Relaxed point defects in Ga4GeSb2Te (I-4)

Each is one defect in a periodic cell, named by the atoms that it adds and removes. Nearby atoms may have rearranged, and its site needn't be the most stable one. Unless it was free, the lattice is the bulk crystal's, which may come from another functional.

One interstitial Ge atom (Ga24Ge7Sb12Te6, charge -3, atomic moments summing to 0.5 μB), loosely relaxed in r2SCAN:
49
Lattice="3.0261 -9.0782 -6.0398 3.0261 9.0782 -6.0398 9.0782 -3.0261 6.0398" pbc="T T T"
Sb 5.941 -3.169 -9.304
Te 8.995 0.061 -9.041
Ga 7.385 -1.664 -7.606
Ga 4.403 -4.358 -7.486
Sb 6.028 -5.984 -6.08
Ge 8.858 -2.87 -6.105
Ge 3.102 -2.819 -6.121
Ge 14.963 -2.999 -6.026
Ge 9.005 3.121 -5.956
Sb 5.942 6.045 -6.007
Sb 11.95 0.122 -5.915
Ge 4.393 1.612 -5.944
Sb 6.325 -0.109 -5.721
Ga 4.567 3.932 -5.055
Ga 4.419 -7.624 -4.777
Ga 13.549 -4.559 -4.739
Ga 7.618 -4.394 -4.624
Ga 10.122 -1.408 -4.609
Ga 4.457 -1.534 -4.497
Ga 7.801 1.668 -4.385
Sb 3.14 -5.9 -3.264
Te 11.924 -2.966 -3.246
Sb 9.008 -5.929 -2.963
Te 6.072 -2.996 -2.854
Sb 3.02 0.034 -2.897
Te 6.071 3.117 -2.892
Sb 8.987 6.098 -2.901
Sb 9.149 0.165 -2.737
Ga 13.132 -0.85 -2.172
Ga 11.5 0.854 -1.678
Ga 10.626 -4.489 -1.388
Ga 10.479 -10.57 -1.269
Ga 7.437 -7.318 -1.33
Ga 4.507 -4.624 -1.34
Ga 1.373 -1.321 -1.326
Ga 4.619 1.445 -1.33
Ga 7.527 -1.27 -1.197
Ga 7.44 4.754 -1.137
Sb 8.978 2.9 -0.112
Sb 9.159 -2.888 0.122
Ge 5.974 0.055 0.145
Ge 11.097 1.047 0.768
Ga 10.761 -7.312 1.241
Ga 11.198 -1.429 1.198
Ga 7.404 -4.447 1.437
Ga 4.586 -1.474 1.454
Ga 7.365 1.56 1.518
Te 9.116 -5.973 2.979
Te 8.894 0.026 3.158

One interstitial Ga atom (Ga25Ge6Sb12Te6, charge +1), relaxed in r2SCAN:
49
Lattice="3.0261 -9.0782 -6.0398 3.0261 9.0782 -6.0398 9.0782 -3.0261 6.0398" pbc="T T T"
Sb 6.061 -3.024 -9.061
Sb 6.047 3.027 -9.056
Ga 4.517 -4.409 -7.419
Ga 7.624 -1.638 -7.432
Ga 4.491 1.618 -7.432
Ge 3.029 -9.074 -6.033
Sb 6.047 -6.074 -6.037
Ge 9.069 -3.029 -6.047
Sb 6.052 -0.013 -6.048
Ge 3.037 3.013 -6.048
Ge 9.054 3.029 -6.032
Sb 6.061 6.039 -6.027
Ga 7.671 -4.484 -4.671
Ga 4.408 -1.584 -4.677
Ga 10.478 -1.582 -4.676
Ga 7.662 1.574 -4.661
Ga 4.407 -7.624 -4.629
Ga 13.765 -4.486 -4.639
Ga 4.404 4.493 -4.64
Te 5.995 -3.083 -3.078
Sb 9.104 0.015 -3.072
Te 6.065 -9.081 -3.021
Sb 8.994 -5.985 -2.954
Te 12.105 -3.035 -3.029
Te 6.041 3.018 -3.021
Sb 9.086 6.054 -3.006
Sb 3.113 -0.079 -2.94
Ga 7.454 -1.454 -1.494
Ga 10.753 1.481 -1.496
Ga 10.63 -10.725 -1.354
Ga 4.568 -4.678 -1.375
Ga 10.664 -4.666 -1.395
Ga 4.62 1.407 -1.362
Ga 7.486 4.676 -1.404
Ga 7.478 -7.452 -1.349
Ga 1.471 -1.392 -1.337
Sb 9.078 -9.07 0.001
Ge 12.115 -6.063 -0.033
Sb 9.085 -3.05 -0.005
Ge 6.067 0 -0.002
Ga 9.1 0.008 0.039
Sb 9.08 3.059 -0.015
Ga 10.752 -7.524 1.364
Ga 7.407 -4.579 1.387
Ga 4.685 -1.472 1.401
Ga 10.834 -1.576 1.466
Ga 7.327 1.574 1.458
Te 9.161 -5.98 2.952
Te 9.071 -0.002 3.072

Te in place of one Ge atom (Ga24Ge5Sb12Te7, charge +1, atomic moments summing to 0.6 μB), relaxed in r2SCAN:
48
Lattice="3.0261 -9.0782 -6.0398 3.0261 9.0782 -6.0398 9.0782 -3.0261 6.0398" pbc="T T T"
Sb 6.102 -3.048 -9.023
Te 9.182 -0.075 -8.972
Sb 6.017 3.074 -9.024
Ga 4.481 -4.398 -7.407
Ga 7.635 -1.639 -7.375
Ga 4.498 1.638 -7.4
Sb 6.072 -6.013 -6.054
Ge 9.088 -3.034 -6.02
Sb 6.066 0.01 -6.031
Sb 12.116 0.018 -6.001
Sb 6.058 6.025 -5.99
Ga 4.415 -1.551 -4.66
Ga 7.702 -4.475 -4.624
Ga 10.46 -1.563 -4.65
Ga 7.711 1.575 -4.649
Ga 4.401 4.456 -4.639
Ga 13.645 -4.614 -4.528
Ga 4.61 -7.488 -4.432
Sb 3.032 0.036 -3.051
Te 12.023 2.974 -3.1
Sb 9.019 6 -3.1
Sb 9.07 -6.054 -3.009
Te 6.024 -3.031 -3.028
Te 12.105 -3.005 -3.013
Sb 9.07 -0.005 -3.029
Te 6.045 3.006 -3.029
Ga 10.461 -10.579 -1.603
Ga 1.582 -1.589 -1.581
Ga 4.583 -4.662 -1.367
Ga 10.636 -4.663 -1.391
Ga 7.493 -1.393 -1.413
Ga 4.584 1.388 -1.377
Ga 10.635 1.363 -1.393
Ga 7.48 4.669 -1.395
Ga 7.54 -7.433 -1.346
Te 0.038 0.064 -0.065
Ge 6.045 -6.05 -0.015
Ge 12.108 -6.024 -0.012
Sb 9.071 -3.016 -0.035
Ge 6.054 -0.001 -0.027
Ge 12.1 -0.002 -0.011
Sb 9.056 3.014 -0.045
Ga 7.44 -4.579 1.332
Ga 10.762 -7.5 1.372
Ga 10.702 -1.462 1.353
Ga 4.675 -1.444 1.36
Ga 7.401 1.484 1.372
Te 9.086 0.039 2.976

Te in place of one Ga atom (Ga23Ge6Sb12Te7, charge +1), relaxed in r2SCAN:
48
Lattice="3.0261 -9.0782 -6.0398 3.0261 9.0782 -6.0398 9.0782 -3.0261 6.0398" pbc="T T T"
Sb 6.076 -2.987 -9.099
Sb 5.887 3.214 -8.976
Te 9.458 -0.419 -8.73
Ga 4.388 -4.297 -7.539
Ga 7.63 -1.741 -7.353
Ga 4.457 1.58 -7.403
Sb 6.084 -5.858 -6.226
Sb 6.082 -0.015 -6.064
Ge 3.032 3.031 -6.051
Ge 9.077 -3.111 -5.984
Sb 12.126 -0.001 -5.971
Ga 13.746 -4.452 -4.651
Ga 4.415 -1.545 -4.666
Ga 7.694 1.572 -4.66
Ga 4.415 4.484 -4.656
Te 4.434 -7.542 -4.603
Ga 7.701 -4.526 -4.561
Ga 10.447 -1.58 -4.647
Sb 9.055 -6.121 -2.98
Te 6.038 -3.013 -3.031
Te 12.091 -3.038 -3.031
Sb 3.024 0.015 -3.045
Sb 9.084 0.01 -3.035
Te 6.052 3.023 -3.027
Ga 10.546 -10.63 -1.483
Ga 4.621 -4.64 -1.352
Ga 10.587 -4.639 -1.402
Ga 1.492 -1.373 -1.397
Ga 7.496 -1.351 -1.407
Ga 4.587 1.373 -1.406
Ga 10.648 1.38 -1.396
Ga 7.524 4.659 -1.384
Ga 7.53 -7.511 -1.324
Ge 6.071 -6.072 -0.016
Ge 12.075 -5.985 -0.026
Sb 3.03 -3.012 0.012
Sb 9.047 -3.004 -0.021
Ge 6.049 0.018 -0.004
Sb 9.105 3.033 -0.014
Ga 10.686 -7.432 1.341
Ga 7.48 -4.629 1.378
Ga 4.763 -1.532 1.376
Ga 10.711 -1.469 1.356
Ga 7.435 1.491 1.371
Te 9.087 -6.036 3.028
Sb 6.094 -3.108 2.982
Te 9.065 0.01 2.972
Ge 8.938 -3.013 5.868

Sb in place of one Ga atom (Ga23Ge6Sb13Te6, charge +1, atomic moments summing to 0.6 μB), relaxed in r2SCAN:
48
Lattice="3.0261 -9.0782 -6.0398 3.0261 9.0782 -6.0398 9.0782 -3.0261 6.0398" pbc="T T T"
Sb 6.067 -2.996 -9.097
Sb 5.942 3.157 -8.992
Te 9.333 -0.248 -8.84
Ga 4.427 -4.332 -7.498
Ga 7.606 -1.713 -7.363
Ga 4.462 1.6 -7.401
Sb 6.099 -5.922 -6.181
Ge 9.087 -3.073 -6.01
Sb 6.068 -0.007 -6.047
Sb 12.121 -0.001 -5.992
Sb 6.044 6.059 -6.039
Ga 13.725 -4.481 -4.664
Ga 4.411 -1.551 -4.658
Ga 7.704 1.563 -4.656
Ga 4.407 4.481 -4.659
Sb 4.458 -7.618 -4.598
Ga 7.71 -4.498 -4.594
Ga 10.452 -1.571 -4.649
Sb 9.074 -6.08 -2.993
Te 6.053 -3.011 -3.026
Te 12.102 -3.03 -3.032
Sb 3.021 0.009 -3.04
Sb 9.083 0.001 -3.027
Te 6.057 3.024 -3.034
Sb 9.088 6.01 -3.043
Ga 10.572 -10.651 -1.455
Ga 4.621 -4.634 -1.363
Ga 10.623 -4.645 -1.393
Ga 1.474 -1.392 -1.413
Ga 7.511 -1.363 -1.385
Ga 4.603 1.366 -1.415
Ga 10.647 1.378 -1.394
Ga 7.519 4.656 -1.38
Ga 7.553 -7.442 -1.312
Ge 6.055 -6.052 -0.001
Ge 12.095 -6.009 -0.017
Sb 9.062 -3.017 -0.016
Ge 6.052 0.012 -0.004
Ge 12.101 0 -0.007
Sb 9.083 3.013 -0.014
Ga 10.704 -7.459 1.351
Ga 7.45 -4.596 1.377
Ga 4.73 -1.519 1.357
Ga 10.709 -1.467 1.364
Ga 7.426 1.477 1.383
Te 9.071 -6.045 3.005
Te 9.07 0.009 2.99
Ge 8.959 -3.05 5.894

Ga in place of one Te atom (Ga25Ge6Sb12Te5, charge -1, atomic moments summing to 1.2 μB), relaxed in r2SCAN:
48
Lattice="3.0261 -9.0782 -6.0398 3.0261 9.0782 -6.0398 9.0782 -3.0261 6.0398" pbc="T T T"
Sb 6.072 -3.042 -9.071
Sb 6.041 3.029 -9.048
Ga 4.496 -4.401 -7.421
Ga 7.605 -1.65 -7.409
Ga 4.477 1.637 -7.389
Sb 6.071 -6.083 -6.098
Ge 9.115 -3.05 -6.088
Ge 15.125 -3.024 -6.037
Sb 6.077 0.031 -5.993
Sb 12.096 0.002 -6.038
Ge 3.033 3.045 -5.992
Ge 9.041 2.994 -6
Sb 6.014 6.003 -5.977
Ga 4.406 -7.592 -4.663
Ga 7.683 -4.487 -4.7
Ga 13.729 -4.5 -4.664
Ga 10.429 -1.564 -4.67
Ga 4.394 -1.544 -4.654
Ga 7.566 1.696 -4.501
Ga 4.501 4.322 -4.49
Te 6.039 -9.068 -3.024
Sb 9.06 -6.05 -3.04
Te 6.038 -3.038 -3.025
Te 12.091 -3.017 -3.007
Sb 3.018 -0.015 -2.98
Sb 9.048 0.028 -3.023
Ga 6.063 3.033 -2.991
Te 12.074 3.007 -3
Sb 9.059 6.072 -2.994
Ga 4.692 1.513 -1.595
Ga 7.37 4.55 -1.595
Ga 10.646 -10.707 -1.404
Ga 7.5 -7.43 -1.382
Ga 4.581 -4.669 -1.356
Ga 10.619 -4.671 -1.39
Ga 1.447 -1.416 -1.364
Ga 7.503 -1.375 -1.383
Ga 10.6 1.372 -1.34
Ge 5.994 0.037 -0.065
Ge 12.095 -6.045 -0.001
Sb 9.054 -3.038 0.01
Sb 9.033 3.079 -0.039
Ga 7.416 1.469 1.332
Ga 10.712 -7.51 1.394
Ga 7.392 -4.583 1.401
Ga 4.66 -1.456 1.354
Ga 10.72 -1.489 1.387
Te 9.071 0.016 2.998

Ga in place of one Te atom (Ga25Ge6Sb12Te5, charge -2, atomic moments summing to 0.6 μB), relaxed in r2SCAN:
48
Lattice="3.0261 -9.0782 -6.0398 3.0261 9.0782 -6.0398 9.0782 -3.0261 6.0398" pbc="T T T"
Ge 6.056 -0.012 -12.055
Sb 6.105 -3.085 -9.074
Te 9.068 -0.011 -9.051
Sb 6.026 3.028 -9.034
Ga 4.509 -4.407 -7.411
Ga 7.599 -1.666 -7.395
Ga 4.444 1.637 -7.387
Sb 6.06 -6.095 -6.061
Ge 9.131 -3.054 -6.081
Sb 6.073 0.032 -6.022
Sb 12.096 -0.006 -6.034
Ge 9.045 2.977 -6.028
Ge 3.019 3.078 -6.011
Sb 6.017 6.029 -6.001
Ga 7.684 -4.476 -4.7
Ga 4.386 -1.515 -4.666
Ga 10.405 -1.547 -4.654
Ga 4.401 -7.592 -4.637
Ga 13.752 -4.529 -4.641
Ga 7.509 1.762 -4.537
Ga 4.56 4.299 -4.534
Sb 9.072 -6.056 -3.051
Te 6.031 -3.028 -3.043
Te 12.089 -3.024 -3.019
Sb 3.043 0.034 -2.981
Sb 9.008 0.061 -3.049
Ga 6.049 3.025 -2.996
Te 12.08 3.026 -3.011
Sb 9.051 6.021 -2.975
Ga 4.741 1.561 -1.558
Ga 7.341 4.502 -1.564
Ga 10.635 -10.744 -1.386
Ga 7.514 -7.43 -1.395
Ga 4.584 -4.656 -1.361
Ga 10.615 -4.672 -1.393
Ga 1.475 -1.377 -1.391
Ga 7.486 -1.356 -1.393
Ga 10.579 1.383 -1.366
Ge 12.098 -6.042 -0.002
Sb 9.052 -3.023 -0.003
Ge 5.975 0.02 -0.039
Sb 9.041 3.069 -0.011
Ga 7.428 1.439 1.345
Ga 10.713 -7.509 1.395
Ga 7.383 -4.586 1.375
Ga 4.686 -1.486 1.384
Ga 10.73 -1.472 1.375
Te 9.073 -0.006 3.025

Sb in place of one Ge atom (Ga64Ge15Sb33Te16, charge +1), relaxed in r2SCAN:
128
Lattice="0 -12.1043 -12.0797 -12.1043 0 -12.0797 12.1043 0 -12.0797" pbc="T T T"
Ga -1.562 -10.465 -31.559
Ge 3.027 -9.077 -30.189
Ga -4.413 -10.544 -28.811
Ga 1.641 -10.536 -28.808
Ga -1.634 -7.619 -28.813
Te -6.05 -9.079 -27.179
Te 0.002 -9.079 -27.179
Te 6.051 -9.079 -27.179
Ga -7.493 -10.733 -25.545
Ga -1.46 -10.725 -25.547
Ga 4.582 -10.719 -25.549
Ga -4.588 -7.434 -25.541
Ga 1.465 -7.437 -25.549
Ga -1.458 -4.691 -25.543
Ge 6.035 -12.101 -24.153
Sb -3.024 -9.08 -24.165
Sb 3.024 -9.077 -24.163
Ge -6.053 -6.052 -24.156
Ge -0.001 -6.068 -24.152
Sb 9.05 -9.044 -24.138
Ge 6.051 -6.052 -24.15
Sb 3.055 -3.059 -24.139
Ga -4.657 -10.639 -22.772
Ga 1.388 -10.645 -22.777
Ga 7.421 -10.645 -22.777
Ga -7.427 -7.504 -22.765
Ga -1.393 -7.522 -22.773
Ga 4.663 -7.517 -22.778
Ga -4.674 -4.602 -22.767
Ga 1.384 -4.613 -22.773
Ga -10.609 -10.53 -22.662
Ga -1.495 -1.578 -22.663
Te 9.061 -12.095 -21.124
Sb -6.047 -9.078 -21.139
Sb -0.001 -9.082 -21.142
Sb 6.048 -9.078 -21.134
Sb 12.084 -9.049 -21.104
Te -3.025 -6.053 -21.142
Te 3.029 -6.057 -21.137
Sb 0.02 -3.058 -21.105
Sb 6.055 -3.03 -21.134
Te 3.047 -0.01 -21.123
Ga -1.569 -10.455 -19.512
Ga 4.483 -10.463 -19.506
Ga -7.602 -10.446 -19.495
Ga -10.529 -7.68 -19.491
Ga -4.487 -7.693 -19.507
Ga 1.559 -7.701 -19.509
Ga 7.615 -7.697 -19.506
Ga -7.613 -4.411 -19.506
Ga -1.575 -4.424 -19.49
Ga 4.488 -4.409 -19.504
Ga -4.5 -1.657 -19.499
Ga 1.562 -1.64 -19.481
Sb 6.056 -12.102 -18.128
Ge -3.028 -9.076 -18.117
Ge 3.026 -9.075 -18.115
Ge 9.072 -9.075 -18.108
Sb -6.05 -6.052 -18.124
Sb 0.003 -6.056 -18.121
Sb 6.053 -6.052 -18.121
Ge -9.076 -3.029 -18.118
Ge -3.028 -3.027 -18.111
Ge 3.03 -3.03 -18.108
Ge 9.075 -3.03 -18.116
Sb 0.001 0 -18.108
Ga -4.432 -10.53 -16.752
Ga 1.63 -10.546 -16.756
Ga -7.67 -1.577 -16.753
Ga -7.685 -7.616 -16.737
Ga -1.648 -7.604 -16.745
Ga 4.415 -7.618 -16.734
Ga -10.454 -4.502 -16.746
Ga -4.417 -4.489 -16.736
Ga 1.635 -4.489 -16.732
Ga 7.69 -4.489 -16.734
Ga -1.64 -1.571 -16.73
Ga 4.414 -1.563 -16.732
Sb 3.057 -12.092 -15.133
Te 0.006 -9.061 -15.117
Sb -9.076 -6.058 -15.101
Sb 3.028 -6.052 -15.1
Sb 9.076 -6.056 -15.101
Sb -3.027 -6.049 -15.101
Te -6.048 -3.026 -15.099
Te 0.001 -3.028 -15.1
Te 6.052 -3.028 -15.099
Te 12.1 -3.045 -15.118
Sb -3.025 -0.002 -15.099
Sb 3.025 -0.002 -15.099
Sb 9.048 -0.016 -15.133
Ga -1.582 -10.608 -13.575
Ga -10.524 -1.496 -13.575
Ga -4.604 -7.418 -13.479
Ga 1.459 -7.415 -13.46
Ga -7.501 -4.686 -13.48
Ga -1.464 -4.668 -13.47
Ga 4.588 -4.67 -13.462
Ga -4.582 -1.385 -13.467
Ga 1.46 -1.38 -13.465
Ga 7.493 -1.373 -13.465
Sb 3.056 -9.056 -12.104
Ge 0 -6.038 -12.072
Sb -3.024 -3.027 -12.083
Sb 3.026 -3.024 -12.085
Sb 9.051 -3.049 -12.107
Ge -6.036 -0.002 -12.071
Ge -0.002 0 -12.074
Ga -1.383 -7.493 -10.692
Ga -4.663 -4.589 -10.699
Ga 1.394 -4.585 -10.694
Ga -7.421 -1.461 -10.696
Ga -1.387 -1.462 -10.696
Ga 4.66 -1.466 -10.693
Te 3.028 -6.052 -9.062
Te -3.027 -6.049 -9.057
Sb 0.001 -3.027 -9.062
Sb 6.049 -3.03 -9.061
Te -3.025 -0.001 -9.062
Te 3.028 -0.001 -9.063
Ga -1.56 -4.403 -7.428
Ga -4.484 -1.641 -7.429
Ga 1.571 -1.65 -7.434
Sb 0 0 -6.062
Sb -0.002 -6.048 -6.041
Sb -6.055 -0.003 -6.048
Ga -1.631 -1.561 -4.679
Sb -0.002 -0.001 -0.001

Te in place of one Sb atom (Ga64Ge16Sb31Te17, charge +1), relaxed in r2SCAN:
128
Lattice="0 -12.1043 -12.0797 -12.1043 0 -12.0797 12.1043 0 -12.0797" pbc="T T T"
Ga -1.633 -10.386 -31.634
Ge -3.051 -9.061 -30.155
Ga -4.44 -10.548 -28.81
Ga 1.708 -10.479 -28.755
Ga -1.633 -7.597 -28.811
Sb -3.034 -12.085 -27.161
Te -6.057 -9.08 -27.172
Te -0.007 -9.077 -27.177
Ga -7.522 -10.731 -25.546
Ga -1.455 -10.723 -25.523
Ga 4.595 -10.71 -25.54
Ga -4.592 -7.431 -25.544
Ga 1.476 -7.423 -25.538
Ga -1.456 -4.667 -25.546
Sb -3.028 -9.073 -24.159
Sb 3.027 -9.076 -24.158
Ge -0.002 -6.052 -24.151
Ge 6.051 -6.052 -24.153
Ge -6.054 -6.052 -24.149
Ga -10.715 -10.652 -22.79
Ga -4.659 -10.65 -22.775
Ga 1.395 -10.64 -22.766
Ga 7.433 -10.629 -22.782
Ga -7.444 -7.516 -22.772
Ga -1.385 -7.515 -22.771
Ga 4.664 -7.51 -22.775
Ga -4.66 -4.591 -22.773
Ga 1.405 -4.598 -22.781
Ga -1.39 -1.454 -22.789
Sb -0.012 -3.031 -21.154
Te -9.073 -12.102 -21.141
Sb -6.047 -9.08 -21.144
Sb -0.002 -9.081 -21.138
Sb 6.045 -9.08 -21.14
Te -3.023 -6.053 -21.136
Te 3.029 -6.052 -21.136
Te 9.076 -6.055 -21.136
Ga 1.628 -1.716 -19.556
Ga -7.596 -10.465 -19.505
Ga -1.563 -10.46 -19.503
Ga 4.479 -10.456 -19.508
Ga -10.555 -7.683 -19.508
Ga -4.488 -7.7 -19.503
Ga 1.567 -7.704 -19.51
Ga 7.606 -7.695 -19.517
Ga -7.619 -4.405 -19.503
Ga -1.551 -4.422 -19.506
Ga 4.493 -4.408 -19.516
Ga -4.511 -1.64 -19.506
Ge -9.066 -9.062 -18.147
Ge -3.027 -9.08 -18.114
Ge 3.023 -9.078 -18.111
Sb -6.053 -6.053 -18.123
Sb 0.003 -6.062 -18.123
Sb 6.051 -6.051 -18.118
Ge -9.081 -3.026 -18.113
Ge -3.043 -3.045 -18.147
Ge 3.045 -3.041 -18.075
Ge 9.077 -3.026 -18.111
Te -0.002 -0.001 -18.129
Ga -4.412 -10.535 -16.73
Ga 1.635 -10.542 -16.736
Ga -7.687 -7.614 -16.727
Ga -1.638 -7.624 -16.733
Ga 4.414 -7.62 -16.735
Ga -10.467 -4.485 -16.733
Ga -4.418 -4.495 -16.726
Ga 1.631 -4.508 -16.73
Ga 7.69 -4.485 -16.734
Ga -7.693 -1.572 -16.731
Ga -1.715 -1.629 -16.674
Ga 4.438 -1.557 -16.73
Te -6.053 -9.077 -15.101
Te 0 -9.081 -15.1
Sb -9.077 -6.05 -15.102
Sb -3.027 -6.06 -15.102
Sb 3.026 -6.061 -15.093
Sb 9.077 -6.048 -15.092
Te -6.05 -3.03 -15.101
Te 0.004 -3.029 -15.097
Te 6.056 -3.026 -15.092
Sb 3.03 -0.02 -15.085
Ga -1.466 -10.722 -13.472
Ga -4.595 -7.43 -13.466
Ga 1.453 -7.437 -13.465
Ga -7.512 -4.675 -13.467
Ga -1.479 -4.682 -13.458
Ga 4.588 -4.673 -13.464
Ga -10.641 -1.383 -13.472
Ga -4.598 -1.395 -13.46
Ga 7.518 -1.374 -13.466
Ga 1.454 -1.38 -13.445
Sb -3.029 -9.077 -12.089
Sb 3.025 -9.078 -12.084
Ge -0.002 -6.053 -12.071
Sb -9.077 -3.027 -12.089
Sb -3.028 -3.028 -12.079
Sb 3.026 -3.029 -12.08
Sb 9.077 -3.025 -12.084
Ge -6.054 0.001 -12.074
Ge 0 0 -12.053
Ge 6.051 0 -12.074
Ga -1.405 -7.509 -10.7
Ga -4.664 -4.596 -10.695
Ga 1.386 -4.592 -10.692
Ga -7.432 -1.479 -10.702
Ga -1.394 -1.466 -10.687
Ga 4.659 -1.456 -10.695
Sb 0.01 -9.077 -9.073
Te 3.024 -6.054 -9.058
Sb -6.047 -3.029 -9.059
Sb 0 -3.029 -9.059
Sb 6.045 -3.029 -9.065
Te -3.025 0 -9.057
Te 3.026 -0.003 -9.057
Te 9.073 -0.004 -9.059
Ga -1.57 -4.401 -7.43
Ga -4.482 -1.649 -7.429
Ga 1.561 -1.647 -7.425
Sb -0.004 -6.042 -6.044
Sb -6.04 0 -6.043
Sb 0 0 -6.044
Sb 6.039 0 -6.043
Ga -1.635 -1.565 -4.658
Te 0.001 -3.026 -3.021
Sb -3.025 -0.002 -3.023
Sb 3.024 -0.003 -3.024
Ge -0.002 0 -0.006

Sb in place of one Te atom (Ga64Ge16Sb33Te15, charge -1), relaxed in r2SCAN:
128
Lattice="0 -12.1043 -12.0797 -12.1043 0 -12.0797 12.1043 0 -12.0797" pbc="T T T"
Sb -0.001 -9.078 -33.206
Ga -1.573 -10.455 -31.564
Sb 0.01 -12.092 -30.192
Ge 3.014 -9.105 -30.179
Sb -0.012 -6.06 -30.193
Ga -4.4 -10.537 -28.818
Ga 1.581 -10.485 -28.756
Ga -1.582 -7.671 -28.756
Sb -3.02 -12.097 -27.168
Sb 3.016 -12.096 -27.192
Sb -0.001 -9.078 -27.175
Te 6.045 -9.081 -27.18
Sb -3.017 -6.061 -27.193
Sb 3.018 -6.059 -27.168
Ga -1.406 -10.669 -25.612
Ga 1.403 -7.485 -25.613
Ga -7.51 -10.72 -25.549
Ga 4.568 -10.725 -25.54
Ga -4.568 -7.429 -25.539
Ga -1.457 -4.693 -25.542
Ge -6.05 -12.102 -24.153
Ge -0.035 -12.093 -24.164
Ge 6.047 -12.101 -24.158
Sb -3.012 -9.096 -24.175
Sb 3.01 -9.057 -24.175
Ge -6.049 -6.053 -24.159
Ge 0.034 -6.062 -24.164
Ge 6.047 -6.053 -24.154
Ge -0.001 0.001 -24.153
Ga -10.721 -10.637 -22.772
Ga -4.658 -10.629 -22.785
Ga 1.384 -10.645 -22.799
Ga 7.437 -10.646 -22.774
Ga -7.437 -7.509 -22.774
Ga -1.384 -7.51 -22.799
Ga 4.657 -7.526 -22.784
Ga -4.663 -4.589 -22.778
Ga 1.382 -4.587 -22.776
Ga -1.392 -1.463 -22.775
Sb -0.001 -9.078 -21.151
Te 3.024 -12.103 -21.146
Sb -6.049 -9.08 -21.143
Sb 6.047 -9.078 -21.142
Te -3.023 -6.055 -21.146
Te 3.027 -6.053 -21.142
Sb -0.002 -3.025 -21.138
Sb 6.051 -3.027 -21.138
Ga -1.562 -10.454 -19.512
Ga 4.487 -10.461 -19.51
Ga -7.618 -10.446 -19.505
Ga -10.534 -7.697 -19.487
Ga -4.489 -7.694 -19.51
Ga 1.56 -7.7 -19.512
Ga 7.616 -7.708 -19.506
Ga -7.615 -4.404 -19.509
Ga -1.57 -4.405 -19.51
Ga 4.485 -4.408 -19.502
Ga -4.492 -1.646 -19.509
Ga 1.548 -1.638 -19.5
Sb -6.057 -12.101 -18.124
Sb 6.054 -12.099 -18.125
Ge -3.029 -9.078 -18.116
Ge 3.026 -9.076 -18.117
Ge 9.085 -9.048 -18.098
Sb -6.056 -6.055 -18.126
Sb 6.056 -6.051 -18.124
Sb -0.001 -6.05 -18.126
Ge -9.08 -3.027 -18.114
Ge -3.028 -3.024 -18.114
Ge 3.023 -3.019 -18.116
Ge 9.078 -3.03 -18.117
Ga -4.418 -10.539 -16.734
Ga 1.639 -10.541 -16.737
Ga -7.708 -7.617 -16.74
Ga -1.64 -7.615 -16.738
Ga 4.417 -7.617 -16.735
Ga -10.461 -4.504 -16.742
Ga -4.417 -4.49 -16.74
Ga 1.635 -4.482 -16.735
Ga 7.697 -4.492 -16.725
Ga -7.689 -1.563 -16.741
Ga 4.406 -1.558 -16.726
Ga -1.644 -1.548 -16.743
Te 0.001 -9.078 -15.101
Te 6.057 -9.074 -15.099
Sb -3.028 -6.054 -15.1
Sb 3.026 -6.051 -15.101
Te -12.102 -3.032 -15.102
Te -6.051 -3.025 -15.103
Te -0.003 -3.02 -15.102
Te 6.053 -3.025 -15.104
Sb 9.076 -0.002 -15.101
Ga -1.466 -10.724 -13.466
Ga -4.597 -7.436 -13.469
Ga 1.464 -7.43 -13.465
Ga -7.517 -4.678 -13.478
Ga -1.462 -4.667 -13.47
Ga 4.591 -4.668 -13.465
Ga -10.645 -1.384 -13.468
Ga -4.587 -1.372 -13.476
Ga 1.456 -1.358 -13.462
Ga 7.512 -1.383 -13.462
Sb -3.029 -9.077 -12.083
Sb 3.027 -9.076 -12.083
Ge -0.002 -6.05 -12.074
Sb -9.075 -3.026 -12.086
Sb -3.03 -3.024 -12.085
Sb 3.021 -3.02 -12.09
Sb 9.083 -3.03 -12.089
Ga -1.385 -7.518 -10.691
Ga -4.664 -4.593 -10.698
Ga 1.393 -4.588 -10.697
Ga -7.441 -1.459 -10.697
Ga -1.381 -1.465 -10.696
Ga 4.663 -1.463 -10.698
Te -3.025 -6.052 -9.06
Te 3.027 -6.052 -9.061
Sb 0.002 -3.028 -9.058
Sb 6.052 -3.026 -9.064
Te -9.08 0 -9.06
Te -3.026 0.001 -9.064
Te 9.078 0.001 -9.059
Ga -1.55 -4.412 -7.419
Ga -4.487 -1.641 -7.424
Ga 1.568 -1.644 -7.43
Sb -0.001 0.001 -6.046
Ga -1.637 -1.569 -4.656
Sb 3.026 -0.001 -3.02
